Relaxed surfaces of Pt2CuB (Cmcm)

Miller indices refer to the conventional cell with roughly a = 3.4 Å, b = 10.8 Å, c = 5.5 Å. A slab's termination, or an adsorbate's site, needn't be the most stable one. Unless it was free, the lattice is the bulk crystal's, which may come from another functional.

A (130) slab (8 B, 8 Cu and 16 Pt atoms), relaxed in RPBE:
32
Lattice="5.5525 0 0 0 7.5192 0 0 0 23.6613" pbc="T T F"
B 1.388 4.576 7.522
Cu 1.388 0.738 8.14
Pt 2.793 5.989 8.055
Pt 5.536 5.989 8.055
Cu 4.164 0.784 8.154
Pt 2.783 3.136 8.159
Pt 5.545 3.136 8.159
B 4.164 4.616 9.067
B 1.388 2.897 9.81
Cu 1.388 6.463 10.29
Pt 2.786 1.309 10.448
Pt 5.543 1.309 10.448
Cu 4.164 6.481 10.355
Pt 2.783 4.164 10.965
Pt 5.546 4.164 10.965
B 4.164 2.571 11.665
B 1.388 0.522 11.997
Pt 0.007 6.448 12.696
Pt 2.769 6.448 12.696
Pt 0.01 1.784 13.213
Pt 2.766 1.784 13.213
Cu 1.388 4.131 13.306
Cu 4.164 4.149 13.371
B 4.164 0.196 13.851
B 1.388 5.996 14.595
Cu 1.388 2.309 15.508
Cu 4.164 2.355 15.522
Pt 0.007 7.476 15.502
Pt 2.769 7.476 15.502
Pt 0.016 4.623 15.607
Pt 2.76 4.623 15.607
B 4.164 6.036 16.139

A (130) slab with H2O added as an adsorbate (16 B, 16 Cu, 2 H, 1 O and 32 Pt atoms), relaxed in RPBE with the first 32 atoms held:
67
Lattice="5.5525 7.5192 0 -5.5525 7.5192 0 0 0 23.6613" pbc="T T F"
B 1.388 4.576 6.272
B 1.388 12.096 6.272
Pt -2.76 5.989 6.805
Pt -0.016 5.989 6.805
Pt 2.793 5.989 6.805
Pt -0.016 13.509 6.805
Pt -0.007 3.136 6.909
Cu -4.164 8.257 6.89
Cu -1.388 8.303 6.904
Cu 1.388 8.257 6.89
Cu 4.164 8.303 6.904
Pt -2.769 10.656 6.909
Pt -0.007 10.656 6.909
Pt 2.783 10.656 6.909
B -1.388 4.616 7.817
B -1.388 12.135 7.817
B 1.388 2.897 8.56
B 1.388 10.416 8.56
Cu -4.164 6.463 9.04
Cu 1.388 6.463 9.04
Cu -1.388 6.481 9.105
Cu 4.164 6.481 9.105
Pt -0.01 1.309 9.198
Pt -2.766 8.829 9.198
Pt -0.01 8.829 9.198
Pt 2.786 8.829 9.198
Pt -2.769 4.164 9.715
Pt -0.007 4.164 9.715
Pt 2.783 4.164 9.715
Pt -0.007 11.683 9.715
B -1.388 2.571 10.415
B -1.388 10.09 10.415
B -4.169 8.041 10.747
B 1.392 8.043 10.747
Pt -2.787 6.455 11.443
Pt 0.002 6.457 11.434
Pt 2.765 6.448 11.452
Pt 0 13.967 11.452
Pt 0.01 1.787 11.962
Pt -2.783 9.304 11.963
Pt 0.011 9.308 11.962
Pt 2.769 9.303 11.966
Cu 1.4 11.655 12.048
Cu 1.383 4.137 12.054
Cu -1.386 4.151 12.123
Cu -1.395 11.668 12.112
B -1.383 7.716 12.599
B 4.162 7.716 12.616
B -4.166 5.991 13.355
B 1.419 5.989 13.36
Pt 0.027 7.467 14.243
Pt 0.017 14.979 14.25
Cu -1.38 2.343 14.28
Cu 1.4 2.304 14.265
Pt -2.775 7.472 14.254
Pt 2.795 7.456 14.266
Cu 1.393 9.823 14.262
Cu -1.382 9.877 14.272
Pt 0.004 12.148 14.344
Pt -2.791 4.615 14.363
Pt 0.03 4.614 14.359
Pt 2.785 4.634 14.364
B -1.377 6.028 14.876
B 4.174 6.043 15.177
O 4.282 6.125 16.861
H 4.81 6.939 17.02
H -0.69 12.886 17.096

A (130) slab with H2O added as an adsorbate (16 B, 16 Cu, 2 H, 1 O and 32 Pt atoms), relaxed in RPBE with the first 32 atoms held:
67
Lattice="5.5525 7.5192 0 -5.5525 7.5192 0 0 0 23.6613" pbc="T T F"
B 1.388 4.576 6.272
B 1.388 12.096 6.272
Pt -2.76 5.989 6.805
Pt -0.016 5.989 6.805
Pt 2.793 5.989 6.805
Pt -0.016 13.509 6.805
Pt -0.007 3.136 6.909
Cu -4.164 8.257 6.89
Cu -1.388 8.303 6.904
Cu 1.388 8.257 6.89
Cu 4.164 8.303 6.904
Pt -2.769 10.656 6.909
Pt -0.007 10.656 6.909
Pt 2.783 10.656 6.909
B -1.388 4.616 7.817
B -1.388 12.135 7.817
B 1.388 2.897 8.56
B 1.388 10.416 8.56
Cu -4.164 6.463 9.04
Cu 1.388 6.463 9.04
Cu -1.388 6.481 9.105
Cu 4.164 6.481 9.105
Pt -0.01 1.309 9.198
Pt -2.766 8.829 9.198
Pt -0.01 8.829 9.198
Pt 2.786 8.829 9.198
Pt -2.769 4.164 9.715
Pt -0.007 4.164 9.715
Pt 2.783 4.164 9.715
Pt -0.007 11.683 9.715
B -1.388 2.571 10.415
B -1.388 10.09 10.415
B 1.382 8.049 10.747
B -4.16 8.051 10.748
Pt -2.781 6.449 11.432
Pt 0.008 6.447 11.44
Pt 2.77 6.452 11.444
Pt 0.01 13.968 11.445
Pt 0.008 1.782 11.962
Cu 1.384 4.129 12.046
Pt -2.78 9.301 11.984
Pt 0.002 9.3 11.981
Pt 2.767 9.3 11.961
Cu 1.39 11.65 12.049
Cu -1.392 4.146 12.116
Cu -1.392 11.659 12.117
B -1.391 7.705 12.597
B 4.164 7.715 12.602
B -4.169 5.988 13.338
B 1.387 5.985 13.334
Pt -2.793 7.446 14.239
Pt 0.011 7.448 14.242
Cu 1.393 9.816 14.248
Cu -1.395 2.341 14.279
Cu 1.377 2.295 14.257
Pt 2.752 4.62 14.337
Pt 2.765 7.472 14.256
Pt 0.016 12.139 14.337
Pt 0.002 14.993 14.254
Pt -2.797 4.604 14.358
Pt 0.011 4.602 14.352
Cu -1.394 9.845 14.384
B -1.389 6.016 14.889
B 4.161 6.028 14.881
O -1.358 9.755 16.77
H -0.775 8.99 16.924
H -0.823 10.532 17.01

A (130) slab with NH3 added as an adsorbate (16 B, 16 Cu, 3 H, 1 N and 32 Pt atoms), relaxed in RPBE with the first 32 atoms held:
68
Lattice="5.5525 7.5192 0 -5.5525 7.5192 0 0 0 23.6613" pbc="T T F"
B 1.388 4.576 6.272
B 1.388 12.096 6.272
Pt -2.76 5.989 6.805
Pt -0.016 5.989 6.805
Pt 2.793 5.989 6.805
Pt -0.016 13.509 6.805
Pt -0.007 3.136 6.909
Cu -4.164 8.257 6.89
Cu -1.388 8.303 6.904
Cu 1.388 8.257 6.89
Cu 4.164 8.303 6.904
Pt -2.769 10.656 6.909
Pt -0.007 10.656 6.909
Pt 2.783 10.656 6.909
B -1.388 4.616 7.817
B -1.388 12.135 7.817
B 1.388 2.897 8.56
B 1.388 10.416 8.56
Cu -4.164 6.463 9.04
Cu 1.388 6.463 9.04
Cu -1.388 6.481 9.105
Cu 4.164 6.481 9.105
Pt -0.01 1.309 9.198
Pt -2.766 8.829 9.198
Pt -0.01 8.829 9.198
Pt 2.786 8.829 9.198
Pt -2.769 4.164 9.715
Pt -0.007 4.164 9.715
Pt 2.783 4.164 9.715
Pt -0.007 11.683 9.715
B -1.388 2.571 10.415
B -1.388 10.09 10.415
B -4.169 8.043 10.748
B 1.392 8.043 10.748
Pt 2.771 6.449 11.449
Pt -2.783 6.457 11.441
Pt 0.006 6.458 11.441
Pt 0.005 13.968 11.449
Pt 0.009 1.788 11.964
Pt -2.786 9.308 11.963
Pt 0.009 9.308 11.963
Pt 2.767 9.308 11.964
Cu 1.377 4.138 12.051
Cu -1.388 4.154 12.126
Cu -1.388 11.671 12.11
Cu 1.399 11.657 12.051
B -1.388 7.719 12.599
B 4.164 7.718 12.613
B -4.181 5.995 13.361
B 1.405 5.994 13.361
Cu -1.388 2.348 14.278
Cu 1.393 2.311 14.263
Pt -2.789 7.476 14.251
Pt 0.013 7.475 14.251
Pt 2.778 7.46 14.253
Cu 1.383 9.83 14.263
Cu -1.388 9.885 14.271
Pt -0.001 14.98 14.253
Pt -2.8 4.619 14.367
Pt 0.023 4.619 14.367
Pt 2.782 4.641 14.351
Pt -0.006 12.16 14.351
B -1.388 6.034 14.876
B 4.164 6.053 15.233
N 4.161 6.133 16.871
H 3.271 5.777 17.239
H 4.283 7.105 17.178
H -0.625 13.085 17.253

A (130) slab with NH3 added as an adsorbate (16 B, 16 Cu, 3 H, 1 N and 32 Pt atoms), relaxed in RPBE with the first 32 atoms held:
68
Lattice="5.5525 7.5192 0 -5.5525 7.5192 0 0 0 23.6613" pbc="T T F"
B 1.388 4.576 6.272
B 1.388 12.096 6.272
Pt -2.76 5.989 6.805
Pt -0.016 5.989 6.805
Pt 2.793 5.989 6.805
Pt -0.016 13.509 6.805
Pt -0.007 3.136 6.909
Cu -4.164 8.257 6.89
Cu -1.388 8.303 6.904
Cu 1.388 8.257 6.89
Cu 4.164 8.303 6.904
Pt -2.769 10.656 6.909
Pt -0.007 10.656 6.909
Pt 2.783 10.656 6.909
B -1.388 4.616 7.817
B -1.388 12.135 7.817
B 1.388 2.897 8.56
B 1.388 10.416 8.56
Cu -4.164 6.463 9.04
Cu 1.388 6.463 9.04
Cu -1.388 6.481 9.105
Cu 4.164 6.481 9.105
Pt -0.01 1.309 9.198
Pt -2.766 8.829 9.198
Pt -0.01 8.829 9.198
Pt 2.786 8.829 9.198
Pt -2.769 4.164 9.715
Pt -0.007 4.164 9.715
Pt 2.783 4.164 9.715
Pt -0.007 11.683 9.715
B -1.388 2.571 10.415
B -1.388 10.09 10.415
B -4.173 8.055 10.749
B 1.397 8.055 10.749
Pt -2.785 6.452 11.444
Pt 0.008 6.452 11.444
Pt 2.77 6.451 11.432
Pt 0.005 13.971 11.431
Pt -0.002 1.785 11.995
Cu 1.396 4.131 12.045
Pt -2.784 9.3 11.958
Pt 0.008 9.3 11.958
Pt 2.779 9.304 11.994
Cu 1.381 11.65 12.046
Cu -1.388 4.137 12.115
Cu -1.387 11.667 12.114
B -1.388 7.716 12.601
B 4.165 7.705 12.597
B -4.161 5.988 13.33
B 1.388 5.989 13.33
Cu 1.41 2.299 14.241
Pt 2.758 7.439 14.238
Cu 1.368 9.818 14.24
Pt 0.021 14.958 14.237
Pt -2.8 4.629 14.327
Pt 0.026 4.629 14.326
Pt -2.78 7.48 14.258
Pt 0.006 7.48 14.258
Cu -1.387 9.859 14.281
Pt 2.763 4.6 14.357
Pt 0.015 12.119 14.357
Cu -1.387 2.318 14.464
B -1.387 6.033 14.874
B 4.165 6.013 14.889
N -1.383 2.272 16.599
H 4.287 8.834 16.938
H -0.621 2.843 16.971
H 3.292 10.159 16.974
